Relaxed structures: Pm-3m YZn(110) on Fd-3m La2Zr2O7(110)

9 cells of YZn(110) on 2 of La2Zr2O7(110), with [2-21] along [001]; the film is strained by +1.2% and +1.2% in the plane and −0.8% along its normal. The learned potential PET-MAD placed the film on the substrate, for up to three pairs of terminations. DFT then relaxed up to 6 Å on each side of the interface, with the rest of the substrate held and the rest of the film rigid, and the same atoms of each slab alone.

The strained slab of Pm-3m YZn(110) alone (45 Y and 45 Zn atoms), relaxed in r2SCAN+rVV10:
90
Lattice="0 10.7837 0 -15.2505 0 0 0 0 23.04" pbc="T T F"
Y -12.431 0.537 6.57
Zn -6.499 1.135 6.64
Y -0.571 1.734 6.57
Zn -9.889 2.334 6.639
Y -3.959 2.934 6.57
Zn -13.281 3.532 6.64
Y -7.348 4.132 6.57
Zn -1.415 4.729 6.64
Y -10.737 5.329 6.57
Zn -4.807 5.929 6.64
Y -14.125 6.528 6.57
Zn -8.195 7.126 6.64
Y -2.264 7.727 6.57
Zn -11.584 8.325 6.64
Y -5.654 8.924 6.57
Zn -14.972 9.522 6.64
Y -9.042 10.123 6.57
Zn -3.114 10.721 6.64
Y -4.806 0.538 9.044
Zn -14.125 1.137 8.985
Y -8.194 1.736 9.043
Zn -2.264 2.335 8.986
Y -11.584 2.934 9.043
Zn -5.652 3.534 8.986
Y -14.973 4.132 9.043
Zn -9.042 4.732 8.986
Y -3.111 5.331 9.042
Zn -12.431 5.93 8.986
Y -6.501 6.529 9.043
Zn -0.569 7.128 8.986
Y -9.889 7.727 9.043
Zn -3.959 8.326 8.985
Y -13.278 8.925 9.043
Zn -7.347 9.525 8.986
Y -1.417 10.123 9.043
Zn -10.736 10.723 8.986
Y -12.431 0.537 11.524
Zn -6.501 1.136 11.524
Y -0.57 1.735 11.524
Zn -9.89 2.335 11.524
Y -3.959 2.934 11.524
Zn -13.279 3.533 11.524
Y -7.348 4.132 11.524
Zn -1.417 4.731 11.524
Y -10.737 5.33 11.524
Zn -4.806 5.929 11.524
Y -14.126 6.528 11.524
Zn -8.195 7.127 11.524
Y -2.264 7.726 11.524
Zn -11.584 8.325 11.524
Y -5.653 8.925 11.524
Zn -14.973 9.524 11.524
Y -9.042 10.123 11.524
Zn -3.112 10.722 11.524
Y -4.804 0.534 13.995
Zn -14.124 1.137 14.039
Y -8.193 1.732 13.995
Zn -2.262 2.335 14.039
Y -11.582 2.93 13.995
Zn -5.651 3.533 14.039
Y -14.971 4.129 13.995
Zn -9.04 4.731 14.039
Y -3.11 5.327 13.995
Zn -12.429 5.929 14.039
Y -6.499 6.525 13.995
Zn -0.568 7.128 14.039
Y -9.888 7.723 13.995
Zn -3.957 8.326 14.039
Y -13.277 8.921 13.995
Zn -7.346 9.524 14.039
Y -1.415 10.12 13.995
Zn -10.735 10.722 14.039
Zn -6.503 1.131 16.423
Zn -9.892 2.33 16.423
Zn -13.281 3.528 16.423
Zn -1.42 4.726 16.423
Zn -4.809 5.924 16.423
Zn -8.198 7.122 16.423
Zn -11.587 8.321 16.423
Zn -14.976 9.519 16.423
Zn -3.114 10.717 16.423
Y -12.434 0.535 16.456
Y -0.573 1.733 16.456
Y -3.962 2.931 16.456
Y -7.351 4.13 16.456
Y -10.74 5.328 16.456
Y -14.129 6.526 16.456
Y -2.268 7.724 16.456
Y -5.657 8.922 16.456
Y -9.045 10.121 16.456
